Relaxed structures: In0.75Ga0.25As0.75P0.25/In0.75Al0.25As on InP(001)

Each layer is strained to the substrate's lattice, and an alloy is one quasirandom cell.

Bulk In0.75Ga0.25As0.75P0.25, strained in its (001) plane (12 As, 4 Ga, 12 In and 4 P atoms), relaxed in r2SCAN+rVV10:
32
Lattice="8.3226 0 0 0 8.3226 0 0 0 11.9379" pbc="T T T"
Ga 4.195 0.013 0.707
In 8.26 4.177 0.701
In 8.303 8.299 0.667
Ga 4.229 4.149 0.754
As 2.176 0.004 2.109
As 2.18 4.158 2.137
As 6.158 8.315 2.144
P 6.14 4.167 2.159
In 2.135 2.065 3.71
In 6.189 2.108 3.657
In 6.188 6.213 3.676
In 2.144 6.259 3.731
As 8.302 2.088 5.173
As 8.295 6.233 5.209
As 4.186 1.987 5.327
As 4.204 6.339 5.36
Ga 4.236 0.018 6.799
In 8.249 0.021 6.762
In 4.218 4.15 6.791
In 8.248 4.139 6.777
As 2.074 4.173 8.241
As 2.177 8.316 8.154
P 6.139 0.094 8.252
P 6.227 4.067 8.337
In 2.132 2.066 9.74
Ga 6.185 2.068 9.656
In 6.224 6.259 9.688
In 2.096 6.26 9.773
As 8.201 2.073 11.064
P 8.298 6.24 11.15
As 4.276 2.088 11.26
As 4.188 6.234 11.342

A superlattice of the two layers (5 Al, 43 As, 6 Ga, 37 In and 5 P atoms), relaxed in r2SCAN:
96
Lattice="8.3226 0 0 0 8.3226 0 0 0 36.1288" pbc="T T T"
In 0.02 8.31 0.658
Ga 4.152 8.312 0.705
Ga 4.194 4.17 0.783
In 8.297 4.171 0.811
As 6.158 8.314 2.097
As 2.202 4.179 2.226
P 6.123 4.169 2.17
As 2.174 8.304 2.152
In 6.176 2.094 3.646
In 2.146 2.052 3.737
In 6.186 6.229 3.665
In 2.144 6.27 3.798
As 8.292 2.086 5.165
As 8.275 6.235 5.225
As 4.197 1.982 5.341
As 4.225 6.345 5.379
Ga 4.243 0.018 6.808
In 8.245 0.027 6.76
In 4.224 4.149 6.797
In 8.244 4.132 6.777
As 2.177 8.318 8.142
P 6.142 0.096 8.247
As 2.073 4.173 8.241
P 6.232 4.066 8.342
Ga 6.187 2.06 9.643
In 2.133 2.059 9.732
In 6.226 6.267 9.679
In 2.095 6.27 9.766
As 8.198 2.046 11.046
P 8.296 6.269 11.138
As 4.285 2.081 11.239
As 4.194 6.243 11.328
Ga 4.207 0.019 12.639
In 8.249 4.174 12.563
In 8.29 8.304 12.634
Ga 4.241 4.144 12.651
As 2.192 0.017 14.04
As 2.161 4.14 13.968
P 6.161 4.162 14.043
As 6.139 8.32 14.126
In 2.127 2.108 15.603
In 6.193 2.151 15.602
In 2.14 6.211 15.565
In 6.183 6.169 15.603
As 0.001 2.094 17.108
As 0.01 6.228 17.078
As 4.158 2.198 17.237
As 4.149 6.125 17.229
In 0.014 4.171 18.688
Al 4.15 4.165 18.686
In 4.158 8.319 18.653
In 8.321 8.312 18.652
As 6.131 4.169 20.124
As 2.195 4.176 20.16
As 2.089 8.308 20.22
As 6.231 8.317 20.207
In 2.143 2.095 21.741
In 6.182 2.103 21.727
In 6.183 6.22 21.745
In 2.147 6.227 21.794
As 8.318 2.091 23.199
As 8.303 6.234 23.245
As 4.168 2.08 23.408
As 4.192 6.242 23.455
Al 4.182 0.02 24.782
In 8.293 0.021 24.778
Al 4.182 4.142 24.777
In 8.294 4.143 24.779
As 2.185 0.001 26.188
As 2.179 4.159 26.167
As 6.127 0.102 26.286
As 6.136 4.06 26.265
In 2.129 2.092 27.746
Al 6.19 2.094 27.741
In 2.138 6.229 27.742
In 6.192 6.232 27.74
As 8.221 2.077 29.129
As 0.004 6.25 29.229
As 4.266 2.176 29.271
As 4.166 6.15 29.374
In 4.178 0.028 30.777
In 8.306 0.03 30.768
Al 4.184 4.136 30.754
In 8.302 4.135 30.751
As 2.193 4.13 32.178
As 6.13 4.151 32.23
As 2.088 0.022 32.319
As 6.237 0.006 32.351
In 2.145 6.192 33.799
In 6.187 6.205 33.846
In 2.144 2.125 33.854
In 6.187 2.114 33.867
As 0.008 2.133 35.329
As 0.016 6.185 35.295
As 4.16 2.102 35.527
As 4.153 6.218 35.495
